Relaxed structures from a DFT study of H at the coincidence interface of Rh(111) with bcc Ta(110)

They can include metastable forms and reference structures, such as a clean host or a free molecule. Learned potentials proposed many of the starting structures, and made any amorphous part.

A slab (HRh84Ta40), relaxed in r2SCAN with the first 22 atoms held:
125
Lattice="-4.0309 6.9817 0 -6.7181 -6.9817 0 0 0 35.43" pbc="T T F"
Ta -6.312 -4.909 13.519
Ta -3.955 -3.496 13.519
Ta -6.962 -2.056 13.484
Ta -9.821 -0.754 13.518
Ta -4.446 -0.754 13.518
Ta -7.423 0.761 13.509
Ta -2.049 0.761 13.509
Ta -4.969 2.073 13.519
Ta -2.612 3.486 13.519
Ta -5.618 4.926 13.484
Rh -4.709 -4.783 15.744
Rh -7.479 -4.71 15.74
Rh -5.959 -2.443 15.709
Rh -3.366 2.199 15.744
Rh -6.136 2.272 15.74
Rh -4.616 4.539 15.709
Rh -8.701 -2.368 15.755
Rh -3.327 -2.368 15.755
Rh -7.414 -0.171 15.803
Rh -2.039 -0.171 15.803
Rh -10.134 -0.016 15.841
Rh -4.759 -0.016 15.841
H -4.197 -0.121 5.403
Ta -7.835 -4.171 6.498
Ta -5.431 -2.841 6.505
Ta -8.38 -1.388 6.496
Ta -3.008 -1.403 6.465
Ta -5.945 -0.018 6.467
Ta -0.582 0.013 6.511
Ta -8.893 1.372 6.505
Ta -3.528 1.419 6.514
Ta -6.481 2.788 6.502
Ta -4.088 4.221 6.493
Ta -6.354 -4.888 8.788
Ta -3.937 -3.493 8.775
Ta -6.896 -2.092 8.781
Ta -9.855 -0.694 8.799
Ta -4.476 -0.7 8.77
Ta -7.427 0.698 8.799
Ta -2.057 0.704 8.795
Ta -5.006 2.101 8.794
Ta -2.596 3.504 8.783
Ta -5.556 4.886 8.792
Ta -7.819 -4.192 11.143
Ta -5.429 -2.787 11.123
Ta -8.376 -1.393 11.138
Ta -3.007 -1.39 11.134
Ta -8.908 1.402 11.146
Ta -3.533 1.406 11.143
Ta -6.476 2.79 11.134
Ta -4.086 4.198 11.13
Ta -5.945 -0.001 11.15
Ta -0.577 0.004 11.156
Rh -6.077 -5.487 18.036
Rh -7.387 -3.18 17.991
Rh -4.69 -3.206 18.015
Rh -6.054 -0.875 18.02
Rh -8.771 -0.845 18.034
Rh -3.396 -0.845 18.034
Rh -7.408 1.448 18.016
Rh -2.033 1.449 18.016
Rh -4.734 1.494 18.036
Rh -6.044 3.802 17.99
Rh -3.346 3.776 18.015
Rh -4.71 6.107 18.02
Rh -6.054 -3.954 20.204
Rh -7.404 -1.637 20.207
Rh -4.715 -1.638 20.207
Rh -2.029 -1.637 20.207
Rh -8.75 0.695 20.209
Rh -6.062 0.692 20.208
Rh -3.375 0.695 20.209
Rh -0.688 0.692 20.208
Rh -7.395 3.022 20.203
Rh -4.71 3.028 20.204
Rh -2.02 3.022 20.203
Rh -3.372 5.344 20.207
Rh -7.4 -4.735 22.394
Rh -4.71 -4.737 22.398
Rh -8.744 -2.411 22.401
Rh -6.056 -2.411 22.398
Rh -3.369 -2.411 22.401
Rh -10.087 -0.082 22.398
Rh -7.399 -0.083 22.398
Rh -4.712 -0.082 22.398
Rh -2.025 -0.083 22.398
Rh -6.056 2.247 22.394
Rh -3.367 2.245 22.398
Rh -4.712 4.571 22.398
Rh -6.056 -5.512 24.603
Rh -7.4 -3.185 24.605
Rh -4.713 -3.184 24.605
Rh -8.743 -0.858 24.604
Rh -6.057 -0.857 24.605
Rh -3.369 -0.858 24.604
Rh -7.4 1.47 24.603
Rh -4.712 1.47 24.603
Rh -2.026 1.47 24.603
Rh -6.056 3.797 24.605
Rh -3.369 3.798 24.605
Rh -4.713 6.125 24.605
Rh -6.058 -3.962 26.782
Rh -7.402 -1.635 26.784
Rh -4.715 -1.634 26.783
Rh -2.027 -1.635 26.784
Rh -8.745 0.693 26.783
Rh -6.058 0.694 26.782
Rh -3.371 0.693 26.783
Rh -0.684 0.694 26.782
Rh -7.402 3.02 26.784
Rh -4.714 3.02 26.782
Rh -2.028 3.02 26.784
Rh -3.371 5.348 26.783
Rh -7.399 -4.735 28.935
Rh -4.711 -4.734 28.936
Rh -8.742 -2.407 28.936
Rh -6.055 -2.407 28.935
Rh -3.367 -2.407 28.936
Rh -10.085 -0.08 28.935
Rh -7.399 -0.08 28.935
Rh -4.711 -0.08 28.935
Rh -2.024 -0.08 28.935
Rh -6.055 2.247 28.935
Rh -3.368 2.248 28.936
Rh -4.711 4.575 28.935

A slab (HRh84Ta40), relaxed in r2SCAN with the first 22 atoms held:
125
Lattice="-4.0309 6.9817 0 -6.7181 -6.9817 0 0 0 35.43" pbc="T T F"
Ta -6.312 -4.909 13.519
Ta -3.955 -3.496 13.519
Ta -6.962 -2.056 13.484
Ta -9.821 -0.754 13.518
Ta -4.446 -0.754 13.518
Ta -7.423 0.761 13.509
Ta -2.049 0.761 13.509
Ta -4.969 2.073 13.519
Ta -2.612 3.486 13.519
Ta -5.618 4.926 13.484
Rh -4.709 -4.783 15.744
Rh -7.479 -4.71 15.74
Rh -5.959 -2.443 15.709
Rh -3.366 2.199 15.744
Rh -6.136 2.272 15.74
Rh -4.616 4.539 15.709
Rh -8.701 -2.368 15.755
Rh -3.327 -2.368 15.755
Rh -7.414 -0.171 15.803
Rh -2.039 -0.171 15.803
Rh -10.134 -0.016 15.841
Rh -4.759 -0.016 15.841
H -4.75 -1.267 5.403
Ta -7.834 -4.204 6.498
Ta -5.419 -2.813 6.508
Ta -8.366 -1.406 6.513
Ta -3.003 -1.372 6.47
Ta -5.942 0.013 6.46
Ta -0.568 -0.003 6.495
Ta -8.889 1.367 6.498
Ta -3.518 1.447 6.513
Ta -6.502 2.801 6.503
Ta -4.085 4.218 6.499
Ta -6.352 -4.895 8.791
Ta -3.944 -3.492 8.785
Ta -6.891 -2.099 8.792
Ta -9.846 -0.697 8.799
Ta -4.477 -0.691 8.769
Ta -7.422 0.7 8.795
Ta -2.052 0.698 8.785
Ta -5.013 2.102 8.784
Ta -2.595 3.496 8.779
Ta -5.554 4.891 8.795
Ta -7.823 -4.195 11.143
Ta -5.43 -2.79 11.126
Ta -8.375 -1.397 11.139
Ta -3.007 -1.391 11.135
Ta -8.907 1.4 11.146
Ta -3.534 1.403 11.14
Ta -6.478 2.789 11.134
Ta -4.085 4.196 11.129
Ta -5.944 -0.002 11.15
Ta -0.575 -0.001 11.156
Rh -6.077 -5.487 18.037
Rh -7.387 -3.18 17.991
Rh -4.69 -3.206 18.016
Rh -6.054 -0.875 18.02
Rh -8.771 -0.845 18.034
Rh -3.396 -0.845 18.034
Rh -7.408 1.448 18.016
Rh -2.033 1.449 18.016
Rh -4.734 1.494 18.037
Rh -6.044 3.802 17.991
Rh -3.347 3.776 18.016
Rh -4.71 6.107 18.02
Rh -6.054 -3.954 20.204
Rh -7.404 -1.637 20.207
Rh -4.715 -1.637 20.207
Rh -2.029 -1.637 20.207
Rh -8.75 0.695 20.209
Rh -6.062 0.692 20.208
Rh -3.375 0.696 20.209
Rh -0.688 0.692 20.208
Rh -7.395 3.022 20.203
Rh -4.71 3.028 20.204
Rh -2.02 3.022 20.203
Rh -3.372 5.344 20.208
Rh -7.4 -4.735 22.394
Rh -4.71 -4.736 22.399
Rh -8.744 -2.41 22.401
Rh -6.056 -2.41 22.398
Rh -3.369 -2.41 22.401
Rh -10.087 -0.082 22.398
Rh -7.399 -0.082 22.398
Rh -4.712 -0.082 22.398
Rh -2.025 -0.082 22.398
Rh -6.056 2.247 22.394
Rh -3.367 2.245 22.398
Rh -4.713 4.571 22.398
Rh -6.056 -5.511 24.603
Rh -7.4 -3.184 24.605
Rh -4.713 -3.183 24.605
Rh -8.744 -0.857 24.605
Rh -6.057 -0.856 24.605
Rh -3.369 -0.857 24.605
Rh -7.4 1.47 24.603
Rh -4.712 1.471 24.603
Rh -2.026 1.47 24.603
Rh -6.056 3.797 24.605
Rh -3.369 3.798 24.605
Rh -4.713 6.125 24.605
Rh -6.058 -3.961 26.783
Rh -7.402 -1.634 26.784
Rh -4.715 -1.633 26.783
Rh -2.028 -1.634 26.784
Rh -8.745 0.693 26.783
Rh -6.058 0.694 26.782
Rh -3.371 0.693 26.783
Rh -0.684 0.694 26.782
Rh -7.402 3.021 26.784
Rh -4.715 3.021 26.783
Rh -2.028 3.021 26.784
Rh -3.371 5.348 26.783
Rh -7.399 -4.734 28.935
Rh -4.711 -4.733 28.936
Rh -8.742 -2.406 28.936
Rh -6.055 -2.406 28.935
Rh -3.367 -2.406 28.936
Rh -10.085 -0.079 28.935
Rh -7.399 -0.079 28.936
Rh -4.711 -0.079 28.935
Rh -2.024 -0.079 28.936
Rh -6.055 2.248 28.935
Rh -3.368 2.248 28.936
Rh -4.711 4.576 28.935

A slab (HRh84Ta40), relaxed in r2SCAN with the first 22 atoms held:
125
Lattice="-4.0309 6.9817 0 -6.7181 -6.9817 0 0 0 35.43" pbc="T T F"
Ta -6.312 -4.909 13.519
Ta -3.955 -3.496 13.519
Ta -6.962 -2.056 13.484
Ta -9.821 -0.754 13.518
Ta -4.446 -0.754 13.518
Ta -7.423 0.761 13.509
Ta -2.049 0.761 13.509
Ta -4.969 2.073 13.519
Ta -2.612 3.486 13.519
Ta -5.618 4.926 13.484
Rh -4.709 -4.783 15.744
Rh -7.479 -4.71 15.74
Rh -5.959 -2.443 15.709
Rh -3.366 2.199 15.744
Rh -6.136 2.272 15.74
Rh -4.616 4.539 15.709
Rh -8.701 -2.368 15.755
Rh -3.327 -2.368 15.755
Rh -7.414 -0.171 15.803
Rh -2.039 -0.171 15.803
Rh -10.134 -0.016 15.841
Rh -4.759 -0.016 15.841
Ta -7.837 -4.188 6.5
Ta -5.415 -2.789 6.498
Ta -8.371 -1.394 6.501
Ta -2.997 -1.394 6.501
Ta -5.955 0.002 6.499
Ta -0.581 0.002 6.499
Ta -8.912 1.397 6.505
Ta -3.537 1.397 6.505
Ta -6.493 2.794 6.5
Ta -4.071 4.192 6.498
Ta -6.356 -4.884 8.79
Ta -3.94 -3.489 8.78
Ta -6.897 -2.094 8.787
Ta -9.852 -0.696 8.788
Ta -4.478 -0.695 8.788
Ta -7.429 0.7 8.79
Ta -2.054 0.7 8.79
Ta -5.012 2.097 8.79
Ta -2.597 3.492 8.78
Ta -5.554 4.888 8.787
Ta -7.821 -4.192 11.138
Ta -5.43 -2.787 11.127
Ta -8.379 -1.393 11.138
Ta -3.005 -1.393 11.138
Ta -8.908 1.402 11.144
Ta -3.534 1.403 11.144
Ta -6.478 2.789 11.138
Ta -4.086 4.195 11.127
Ta -5.948 -0.001 11.155
Ta -0.574 -0.001 11.155
Rh -6.078 -5.487 18.036
Rh -7.388 -3.18 17.989
Rh -4.69 -3.206 18.016
Rh -6.054 -0.875 18.02
Rh -8.771 -0.845 18.034
Rh -3.396 -0.845 18.034
Rh -7.408 1.448 18.016
Rh -2.033 1.449 18.016
Rh -4.734 1.494 18.036
Rh -6.043 3.802 17.99
Rh -3.346 3.776 18.015
Rh -4.71 6.107 18.02
Rh -6.053 -3.954 20.205
Rh -7.404 -1.636 20.208
Rh -4.715 -1.638 20.208
Rh -2.03 -1.637 20.207
Rh -8.75 0.695 20.207
Rh -6.062 0.691 20.208
Rh -3.375 0.695 20.208
Rh -0.689 0.691 20.209
Rh -7.396 3.021 20.204
Rh -4.711 3.028 20.204
Rh -2.02 3.022 20.203
Rh -3.372 5.344 20.207
Rh -7.402 -4.735 22.394
Rh -4.711 -4.737 22.399
Rh -8.745 -2.411 22.399
Rh -6.056 -2.411 22.397
Rh -3.369 -2.41 22.401
Rh -10.088 -0.083 22.398
Rh -7.399 -0.083 22.398
Rh -4.712 -0.082 22.398
Rh -2.026 -0.083 22.398
Rh -6.054 2.247 22.395
Rh -3.368 2.244 22.398
Rh -4.713 4.571 22.398
Rh -6.054 -5.509 24.597
Rh -7.4 -3.185 24.603
Rh -4.712 -3.183 24.607
Rh -8.744 -0.858 24.603
Rh -6.056 -0.857 24.606
Rh -3.369 -0.858 24.605
Rh -7.403 1.467 24.591
Rh -4.713 1.47 24.605
Rh -2.026 1.469 24.604
Rh -6.057 3.797 24.606
Rh -3.37 3.797 24.604
Rh -4.714 6.125 24.606
Rh -6.058 -3.962 26.781
Rh -7.401 -1.634 26.782
Rh -4.714 -1.633 26.789
Rh -2.03 -1.634 26.79
Rh -8.745 0.694 26.779
Rh -6.057 0.694 26.78
Rh -3.371 0.691 26.789
Rh -0.685 0.693 26.779
Rh -7.402 3.02 26.782
Rh -4.714 3.02 26.783
Rh -2.029 3.02 26.781
Rh -3.373 5.348 26.78
Rh -7.399 -4.733 28.931
Rh -4.714 -4.737 28.931
Rh -8.74 -2.405 28.933
Rh -6.067 -2.414 28.935
Rh -10.082 -0.08 28.931
Rh -7.402 -0.08 28.931
Rh -6.053 2.249 28.932
Rh -3.366 2.262 28.936
Rh -4.698 4.569 28.936
Rh -3.369 -2.438 28.961
Rh -4.737 -0.064 28.96
Rh -1.998 -0.064 28.96
H -3.367 -0.858 29.91

A slab (HRh84Ta40), relaxed in r2SCAN with the first 22 atoms held:
125
Lattice="-4.0309 6.9817 0 -6.7181 -6.9817 0 0 0 35.43" pbc="T T F"
Ta -6.312 -4.909 13.519
Ta -3.955 -3.496 13.519
Ta -6.962 -2.056 13.484
Ta -9.821 -0.754 13.518
Ta -4.446 -0.754 13.518
Ta -7.423 0.761 13.509
Ta -2.049 0.761 13.509
Ta -4.969 2.073 13.519
Ta -2.612 3.486 13.519
Ta -5.618 4.926 13.484
Rh -4.709 -4.783 15.744
Rh -7.479 -4.71 15.74
Rh -5.959 -2.443 15.709
Rh -3.366 2.199 15.744
Rh -6.136 2.272 15.74
Rh -4.616 4.539 15.709
Rh -8.701 -2.368 15.755
Rh -3.327 -2.368 15.755
Rh -7.414 -0.171 15.803
Rh -2.039 -0.171 15.803
Rh -10.134 -0.016 15.841
Rh -4.759 -0.016 15.841
Ta -7.837 -4.188 6.5
Ta -5.414 -2.789 6.498
Ta -8.371 -1.394 6.502
Ta -2.997 -1.394 6.502
Ta -5.955 0.002 6.5
Ta -0.58 0.002 6.5
Ta -8.911 1.397 6.505
Ta -3.537 1.397 6.505
Ta -6.493 2.794 6.5
Ta -4.071 4.193 6.498
Ta -6.355 -4.884 8.79
Ta -3.94 -3.489 8.78
Ta -6.897 -2.094 8.787
Ta -9.852 -0.695 8.788
Ta -4.477 -0.696 8.788
Ta -7.429 0.7 8.79
Ta -2.054 0.7 8.79
Ta -5.012 2.097 8.79
Ta -2.596 3.492 8.78
Ta -5.553 4.888 8.787
Ta -7.821 -4.192 11.138
Ta -5.429 -2.787 11.127
Ta -8.379 -1.393 11.138
Ta -3.004 -1.392 11.138
Ta -8.908 1.403 11.144
Ta -3.534 1.403 11.144
Ta -6.478 2.789 11.138
Ta -4.086 4.195 11.127
Ta -5.948 -0.001 11.155
Ta -0.574 -0.001 11.155
Rh -6.078 -5.488 18.037
Rh -7.388 -3.181 17.992
Rh -4.69 -3.207 18.015
Rh -6.054 -0.876 18.019
Rh -8.772 -0.846 18.034
Rh -3.397 -0.846 18.035
Rh -7.408 1.447 18.016
Rh -2.033 1.448 18.017
Rh -4.734 1.493 18.037
Rh -6.044 3.801 17.99
Rh -3.347 3.775 18.015
Rh -4.711 6.106 18.02
Rh -6.055 -3.956 20.205
Rh -7.405 -1.638 20.208
Rh -4.717 -1.639 20.208
Rh -2.03 -1.638 20.206
Rh -8.75 0.694 20.209
Rh -6.064 0.69 20.21
Rh -3.376 0.694 20.208
Rh -0.689 0.691 20.209
Rh -7.396 3.02 20.203
Rh -4.711 3.026 20.204
Rh -2.021 3.02 20.203
Rh -3.372 5.343 20.207
Rh -7.401 -4.737 22.399
Rh -4.711 -4.738 22.401
Rh -8.746 -2.413 22.4
Rh -6.056 -2.412 22.399
Rh -3.37 -2.412 22.399
Rh -10.088 -0.085 22.396
Rh -7.4 -0.085 22.4
Rh -4.714 -0.083 22.4
Rh -2.026 -0.085 22.397
Rh -6.057 2.244 22.396
Rh -3.369 2.242 22.398
Rh -4.714 4.569 22.396
Rh -6.058 -5.515 24.602
Rh -7.402 -3.187 24.604
Rh -4.715 -3.187 24.601
Rh -8.744 -0.86 24.603
Rh -6.058 -0.859 24.609
Rh -3.371 -0.86 24.603
Rh -7.402 1.467 24.608
Rh -4.713 1.468 24.608
Rh -2.026 1.467 24.6
Rh -6.058 3.795 24.604
Rh -3.369 3.797 24.602
Rh -4.714 6.122 24.604
Rh -6.058 -3.963 26.782
Rh -7.403 -1.634 26.783
Rh -4.716 -1.634 26.784
Rh -2.03 -1.637 26.78
Rh -8.744 0.689 26.782
Rh -6.059 0.691 26.791
Rh -3.375 0.689 26.782
Rh -0.685 0.69 26.781
Rh -7.402 3.017 26.784
Rh -4.717 3.017 26.781
Rh -2.031 3.018 26.783
Rh -3.373 5.346 26.78
Rh -7.401 -4.74 28.933
Rh -4.724 -4.73 28.931
Rh -8.742 -2.408 28.933
Rh -6.058 -2.424 28.93
Rh -3.368 -2.41 28.934
Rh -10.087 -0.082 28.933
Rh -2.024 -0.081 28.933
Rh -3.356 2.253 28.93
Rh -4.711 4.573 28.932
Rh -7.424 -0.097 28.972
Rh -4.686 -0.097 28.971
Rh -6.054 2.276 28.971
H -6.056 0.693 29.906
